Relaxed structures from a DFT study of these cases:
- the reaction Zn* + THF(g) → Zn(THF)* at a top Zn atom (originally bonded to 4 Cl) on δ-ZnCl2(100)
- the reaction Zn(THF)* + 2 Cl* → Zn vacancy + ZnCl2(THF)(g) at a top Zn atom (originally bonded to 4 Cl) on δ-ZnCl2(100)
- the reaction Zn* + 2 Cl* → Zn vacancy + ZnCl2(g) at a top Zn atom (originally bonded to 4 Cl) on δ-ZnCl2(100)
- the reaction Zn* + 2 Cl* + THF(g) → Zn vacancy + ZnCl2(THF)(g) at a top Zn atom (originally bonded to 4 Cl) on δ-ZnCl2(100)
- the vacancy left by removing a top Zn atom (originally bonded to 4 Cl) and 2 Cl on δ-ZnCl2(100)
- the etch reaction ZnCl2(s) + THF(g) → ZnCl2(THF)(g) of bulk ZnCl2 (Pna21)
- a top Zn atom (originally bonded to 4 Cl) carrying 1 THF on δ-ZnCl2(100)

They can include metastable forms and reference structures, such as a clean host or a free molecule. Learned potentials proposed many of the starting structures, and made any amorphous part.

A slab (C4Cl48H8OZn24), relaxed in r2SCAN+rVV10 with the first 25 atoms held:
85
Lattice="14.2558 0 0 6.3256 12.7756 0 0 0 30" pbc="T T F"
Cl 6.195 4.799 6
Cl 2.006 2.344 6.452
Cl 12.91 4.214 7.251
Cl 17.442 6.959 7.283
Cl 15.6 10.086 7.442
Zn 5.166 5.854 7.519
Cl 10.482 6.869 7.508
Cl 8.412 10.094 7.647
Cl 7.174 0.684 7.755
Zn 14.795 3.113 7.762
Cl 14.066 0.387 8.644
Zn 17.054 8.763 8.643
Zn 15.07 12.024 8.582
Zn 12.102 5.801 8.713
Zn 9.831 8.683 8.748
Cl 10.554 0.621 8.873
Cl 4.771 3.65 9.021
Cl 8.427 3.988 9.052
Cl 6.236 7.026 9.148
Cl 18.858 10.069 9.106
Zn 7.963 11.846 9.054
Zn 6.776 2.445 9.185
Cl 13.71 7.322 9.242
Cl 11.514 10.148 9.256
Cl 3.399 0.429 9.473
Zn 18.571 12.203 9.758
Cl 15.348 3.52 9.911
Zn 3.104 2.534 10.231
Zn 7.911 5.893 10.185
Zn 13.25 9.261 10.392
Cl 11.499 4.528 10.511
Cl 16.603 7.698 10.633
Cl 14.698 11.057 10.591
Cl 9.359 7.573 10.695
Cl 7.588 10.67 10.967
Cl 6.285 1.271 11.068
Cl 18.703 12.61 11.998
Cl 7.106 5.139 12.189
Cl 5.482 8.435 12.28
Cl 9.383 2.223 12.354
Cl 3.552 3.022 12.421
Cl 14.549 5.615 12.36
Zn 12.383 5.006 12.543
Zn 17.511 8.194 12.641
Cl 13.412 8.949 12.638
Cl 10.868 11.677 12.796
Zn 8.67 11.322 12.865
Zn 7.287 1.633 13.052
Cl 1.128 0.39 13.452
Cl 16.49 10.016 13.524
Cl 10.987 6.46 13.598
Cl 12.628 3.134 13.816
Zn 18.122 11.523 13.923
Cl 13.862 12.423 14.113
Zn 2.659 1.892 14.187
Cl 17.478 6.534 14.204
Cl 8.565 9.432 14.155
Zn 10.548 2.386 14.277
Zn 6.459 8.653 14.294
Zn 7.586 4.859 14.403
Zn 15.437 5.546 14.44
Zn 12.457 7.976 14.435
Cl 6.264 2.974 14.586
Zn 11.81 11.856 15.052
Cl 10.931 0.39 15.314
Cl 5.34 10.417 15.285
Cl 15.867 3.543 15.432
Cl 9.432 4.009 15.483
Cl 6.748 6.69 15.484
Cl 3.865 0.665 15.694
Cl 14.019 6.846 15.7
Cl 11.586 9.61 15.719
H 14.384 11.037 16.426
H 6.234 1.426 16.807
H 8.614 1.022 16.9
O 12.715 12.144 16.981
C 13.852 11.297 17.345
C 6.59 0.703 17.535
C 8.073 0.787 17.818
H 13.457 10.392 17.801
H 15.767 11.883 18.187
C 14.711 12.14 18.274
H 5.989 0.777 18.446
H 8.309 1.544 18.565
H 14.406 11.998 19.313

A slab (C4Cl48H8OZn24), relaxed in r2SCAN+rVV10 with the first 25 atoms held:
85
Lattice="14.2558 0 0 6.3256 12.7756 0 0 0 30" pbc="T T F"
Cl 6.195 4.799 6
Cl 2.006 2.344 6.452
Cl 12.91 4.214 7.251
Cl 17.442 6.959 7.283
Cl 15.6 10.086 7.442
Zn 5.166 5.854 7.519
Cl 10.482 6.869 7.508
Cl 8.412 10.094 7.647
Cl 7.174 0.684 7.755
Zn 14.795 3.113 7.762
Cl 14.066 0.387 8.644
Zn 17.054 8.763 8.643
Zn 15.07 12.024 8.582
Zn 12.102 5.801 8.713
Zn 9.831 8.683 8.748
Cl 10.554 0.621 8.873
Cl 4.771 3.65 9.021
Cl 8.427 3.988 9.052
Cl 6.236 7.026 9.148
Cl 18.858 10.069 9.106
Zn 7.963 11.846 9.054
Zn 6.776 2.445 9.185
Cl 13.71 7.322 9.242
Cl 11.514 10.148 9.256
Cl 3.399 0.429 9.473
Zn 18.572 12.204 9.76
Cl 15.348 3.52 9.911
Zn 3.105 2.534 10.232
Zn 7.91 5.893 10.186
Zn 13.249 9.261 10.391
Cl 11.501 4.526 10.51
Cl 16.605 7.689 10.63
Cl 14.699 11.054 10.591
Cl 9.358 7.573 10.694
Cl 7.583 10.676 10.97
Cl 6.282 1.272 11.068
Cl 18.711 12.609 12
Cl 7.101 5.138 12.187
Cl 9.386 2.224 12.345
Cl 5.48 8.43 12.276
Cl 3.545 3.028 12.424
Cl 14.552 5.614 12.364
Zn 12.386 5.005 12.54
Zn 17.511 8.184 12.638
Cl 13.408 8.945 12.638
Cl 10.865 11.678 12.791
Zn 8.666 11.317 12.87
Zn 7.299 1.613 13.05
Cl 1.137 0.382 13.488
Cl 16.491 10.009 13.519
Cl 10.985 6.453 13.597
Cl 12.63 3.134 13.815
Zn 18.117 11.521 13.921
Cl 8.558 9.418 14.146
Cl 13.883 12.389 14.084
Zn 2.676 1.891 14.197
Cl 17.476 6.533 14.21
Zn 10.547 2.391 14.269
Zn 6.451 8.644 14.293
Zn 7.576 4.846 14.4
Zn 15.435 5.543 14.446
Zn 12.449 7.973 14.434
Cl 6.273 2.952 14.583
Zn 11.828 11.85 15.033
Cl 10.922 0.395 15.305
Cl 5.335 10.413 15.283
Cl 15.871 3.541 15.438
Cl 9.428 4.005 15.482
Cl 6.739 6.68 15.481
Cl 3.911 0.681 15.695
Cl 14.016 6.851 15.7
Cl 11.554 9.608 15.704
H 14.244 10.727 16.481
H 7.401 1.179 16.601
O 12.77 12.134 16.941
C 6.822 0.689 17.39
C 13.802 11.184 17.367
H 5.902 1.242 17.563
H 15.637 12.308 17.553
H 13.296 10.416 17.952
C 14.803 11.993 18.182
C 7.664 0.435 18.619
H 8.286 1.293 18.875
H 15.201 11.417 19.016
H 7.026 0.197 19.473

A slab (C4Cl48H8OZn24), relaxed in r2SCAN+rVV10 with the first 25 atoms held:
85
Lattice="14.2558 0 0 6.3256 12.7756 0 0 0 30" pbc="T T F"
Cl 6.195 4.799 6
Cl 2.006 2.344 6.452
Cl 12.91 4.214 7.251
Cl 17.442 6.959 7.283
Cl 15.6 10.086 7.442
Zn 5.166 5.854 7.519
Cl 10.482 6.869 7.508
Cl 8.412 10.094 7.647
Cl 7.174 0.684 7.755
Zn 14.795 3.113 7.762
Cl 14.066 0.387 8.644
Zn 17.054 8.763 8.643
Zn 15.07 12.024 8.582
Zn 12.102 5.801 8.713
Zn 9.831 8.683 8.748
Cl 10.554 0.621 8.873
Cl 4.771 3.65 9.021
Cl 8.427 3.988 9.052
Cl 6.236 7.026 9.148
Cl 18.858 10.069 9.106
Zn 7.963 11.846 9.054
Zn 6.776 2.445 9.185
Cl 13.71 7.322 9.242
Cl 11.514 10.148 9.256
Cl 3.399 0.429 9.473
Zn 18.57 12.203 9.762
Cl 15.345 3.517 9.913
Zn 3.103 2.536 10.228
Zn 7.906 5.891 10.189
Zn 13.25 9.26 10.389
Cl 11.494 4.542 10.519
Cl 16.615 7.687 10.629
Cl 14.7 11.055 10.589
Cl 9.353 7.573 10.696
Cl 7.587 10.667 10.967
Cl 6.283 1.269 11.068
Cl 18.696 12.607 12.002
Cl 7.096 5.116 12.185
Cl 9.394 2.214 12.344
Cl 5.503 8.423 12.281
Cl 3.562 3.044 12.412
Cl 14.547 5.622 12.356
Zn 12.379 5.026 12.551
Zn 17.529 8.19 12.632
Cl 13.412 8.948 12.633
Cl 10.86 11.674 12.776
Zn 8.658 11.333 12.865
Zn 7.311 1.6 13.044
Cl 1.12 0.41 13.427
Cl 16.497 10.005 13.506
Cl 10.991 6.483 13.613
Cl 12.629 3.143 13.81
Zn 18.103 11.529 13.933
Cl 13.877 12.368 14.076
Zn 2.638 1.924 14.163
Cl 17.486 6.53 14.198
Cl 8.566 9.463 14.188
Zn 10.553 2.385 14.272
Zn 6.465 8.658 14.299
Zn 7.585 4.84 14.396
Zn 15.436 5.565 14.435
Zn 12.471 7.995 14.448
Cl 6.302 2.928 14.601
Zn 11.824 11.88 15
Cl 10.901 0.393 15.317
Cl 5.335 10.42 15.282
Cl 15.854 3.557 15.427
Cl 9.442 4.014 15.475
Cl 6.758 6.683 15.474
Cl 3.873 0.713 15.651
Cl 14.021 6.848 15.705
Cl 11.643 9.65 15.738
H 7.62 0.978 16.413
O 12.647 12.254 16.956
C 7.231 0.539 17.327
H 5.847 2.166 17.527
H 10.913 11.556 17.815
H 8.054 0.091 17.895
C 11.864 11.973 18.141
C 6.39 1.476 18.174
H 12.402 11.22 18.723
H 4.391 0.912 18.849
C 5.41 0.528 18.896
H 7.001 2.058 18.863
H 5.672 0.397 19.945

A molecule (C4Cl2H8OZn), relaxed in r2SCAN+rVV10:
16
C4Cl2H8OZn
Zn -1.855 -1.765 0.275
Cl -0.803 -3.579 0.491
Cl -3.602 -0.632 0.605
O -0.532 -0.474 -0.635
C 0.899 -0.706 -0.611
C 1.412 0.245 0.463
C 0.387 1.406 0.459
C -0.68 0.966 -0.544
H 1.051 -1.762 -0.405
H 1.288 -0.456 -1.602
H 1.423 -0.255 1.431
H 2.426 0.579 0.248
H -0.047 1.541 1.449
H 0.834 2.353 0.16
H -1.706 1.164 -0.244
H -0.497 1.374 -1.541

A molecule (C4Cl2H8OZn), relaxed in r2SCAN+rVV10:
16
C4Cl2H8OZn
Zn -1.983 -1.908 0.196
Cl -0.792 -3.274 -0.893
Cl -3.764 -1.403 1.182
O -0.725 -0.237 0.295
C 0.574 -0.442 0.904
C 1.327 0.852 0.618
C 0.657 1.405 -0.664
C -0.445 0.397 -0.977
H 0.401 -0.643 1.96
H 1.044 -1.309 0.432
H 1.21 1.554 1.442
H 2.391 0.664 0.484
H 0.236 2.392 -0.479
H 1.356 1.488 -1.495
H -1.378 0.837 -1.324
H -0.111 -0.373 -1.68
